Relaxed crystal structures

Tb2FeGa8 (P4/mmm), relaxed in r2SCAN:
{"group": "P4/mmm", "cell": {"a": 4.225, "c": 11.111}, "sites": [["Tb", "2g", 0, 0, 0.3073], ["Fe", "1a", 0, 0, 0], ["Ga", "2e", 0, 0.5, 0.5], ["Ga", "2h", 0.5, 0.5, 0.3061], ["Ga", "4i", 0, 0.5, 0.117]]}

Tb2FeCoC2 (P42/mcm), relaxed in r2SCAN:
{"group": "P4_2/mcm", "cell": {"a": 5.214, "c": 6.922}, "sites": [["Tb", "4e", 0, 0.5, 0.25], ["Fe", "2a", 0, 0, 0], ["Co", "2c", 0.5, 0.5, 0], ["C", "4i", 0.2502, 0.2502, 0]]}

Tb2FeNiC2 (P42/mcm), relaxed in r2SCAN:
{"group": "P4_2/mcm", "cell": {"a": 5.169, "c": 6.978}, "sites": [["Tb", "4e", 0, 0.5, 0.25], ["Fe", "2a", 0, 0, 0], ["Ni", "2c", 0.5, 0.5, 0], ["C", "4i", 0.2501, 0.2501, 0]]}

Tb2FeNiC2 (P42/mnm), relaxed in r2SCAN:
{"group": "P4_2/mnm", "cell": {"a": 5.165, "c": 6.976}, "sites": [["Tb", "4d", 0, 0.5, 0.25], ["Fe", "2a", 0, 0, 0], ["Ni", "2b", 0, 0, 0.5], ["C", "4f", 0.2491, 0.2491, 0]]}

Tb4Fe2Ni2C4H (P42/mmc), relaxed in r2SCAN:
{"group": "P4_2/mmc", "cell": {"a": 7.298, "c": 7.01}, "sites": [["Tb", "8n", 0.249, 0.249, 0.25], ["Fe", "2a", 0, 0, 0], ["Fe", "2b", 0.5, 0.5, 0], ["Ni", "2c", 0, 0.5, 0], ["Ni", "2d", 0, 0.5, 0.5], ["C", "4j", 0.2527, 0, 0], ["C", "4m", 0.2507, 0.5, 0], ["H", "2e", 0, 0, 0.25]]}

Tb3FeNi2C3 (Cccm), relaxed in r2SCAN:
{"group": "Cccm", "cell": {"a": 5.141, "b": 15.401, "c": 6.999}, "sites": [["Tb", "8h", 0, 0.1674, 0.25], ["Tb", "4b", 0, 0.5, 0.25], ["Fe", "4c", 0, 0, 0], ["Ni", "8l", 0.5051, 0.1657, 0], ["C", "8l", 0.2501, 0.0836, 0], ["C", "4f", 0.25, 0.75, 0]]}

Tb4FeNi3C3 (Ama2), relaxed in r2SCAN:
{"group": "Ama2", "cell": {"a": 6.978, "b": 10.141, "c": 10.149}, "sites": [["Tb", "4a", 0, 0, 0.2463], ["Tb", "4a", 0, 0, 0.744], ["Tb", "8c", -0.0016, 0.2483, 0.4932], ["Fe", "4b", 0.25, 0.2485, 0.2452], ["Ni", "4b", 0.25, -0.0031, -0.0034], ["Ni", "4b", 0.25, 0.7597, 0.247], ["Ni", "4b", 0.25, 0.9993, 0.4876], ["C", "4b", 0.25, 0.1237, 0.1194], ["C", "4b", 0.25, 0.3735, 0.37], ["C", "4b", 0.25, 0.1275, 0.6205]]}

TbFe4Ge2 (P42/mnm), relaxed in r2SCAN:
{"group": "P4_2/mnm", "cell": {"a": 7.733, "c": 3.559}, "sites": [["Tb", "2b", 0, 0, 0.5], ["Fe", "8i", 0.0773, 0.3485, 0], ["Ge", "4g", 0.2176, 0.7824, 0]]}

TbFe2SiC (C2/c), relaxed in r2SCAN:
{"group": "C2/c", "cell": {"a": 10.124, "b": 10.123, "c": 11.13, "beta": 103.14}, "sites": [["Tb", "4e", 0, 0.8127, 0.75], ["Tb", "4e", 0, 0.3122, 0.75], ["Tb", "8f", 0.7589, 0.0617, 0.7878], ["Fe", "8f", 0.0735, 0.04, 0.9186], ["Fe", "8f", 0.2695, 0.8436, 0.9201], ["Fe", "8f", 0.8126, 0.7828, 0.9156], ["Fe", "8f", 0.0119, 0.5841, 0.9169], ["Si", "8f", 0.058, 0.8081, 0.0009], ["Si", "8f", 0.3126, 0.0651, 0.9905], ["C", "4e", 0, 0.0581, 0.75], ["C", "4e", 0, 0.5652, 0.75], ["C", "8f", 0.2469, 0.8129, 0.7522]]}

Tb3ScFe8Si4C4 (C2/c), relaxed in r2SCAN:
{"group": "C2/c", "cell": {"a": 10.008, "b": 10.009, "c": 11.039, "beta": 103.05}, "sites": [["Sc", "4e", 0, 0.8128, 0.75], ["Tb", "4e", 0, 0.312, 0.75], ["Tb", "8f", 0.7596, 0.0621, 0.7887], ["Fe", "8f", 0.0719, 0.0361, 0.9177], ["Fe", "8f", 0.2657, 0.8425, 0.9186], ["Fe", "8f", 0.8163, 0.784, 0.9158], ["Fe", "8f", 0.0131, 0.5875, 0.9166], ["Si", "8f", 0.0581, 0.8092, -0.0034], ["Si", "8f", 0.3125, 0.065, 0.9906], ["C", "4e", 0, 0.0519, 0.75], ["C", "4e", 0, 0.5715, 0.75], ["C", "8f", 0.2405, 0.8127, 0.7514]]}

PrTb2ScFe8Si4C4 (C2/c), relaxed in r2SCAN:
{"group": "C2/c", "cell": {"a": 10.104, "b": 10.104, "c": 11.005, "beta": 103.16}, "sites": [["Sc", "4e", 0, 0.8124, 0.75], ["Pr", "4e", 0, 0.3123, 0.75], ["Tb", "8f", 0.7592, 0.0619, 0.7882], ["Fe", "8f", 0.0712, 0.034, 0.9184], ["Fe", "8f", 0.2636, 0.8414, 0.9186], ["Fe", "8f", 0.8191, 0.7845, 0.918], ["Fe", "8f", 0.0143, 0.5896, 0.9182], ["Si", "8f", 0.0594, 0.8099, 0.9976], ["Si", "8f", 0.3116, 0.064, 0.9894], ["C", "4e", 0, 0.0469, 0.75], ["C", "4e", 0, 0.5767, 0.75], ["C", "8f", 0.2352, 0.8125, 0.7503]]}
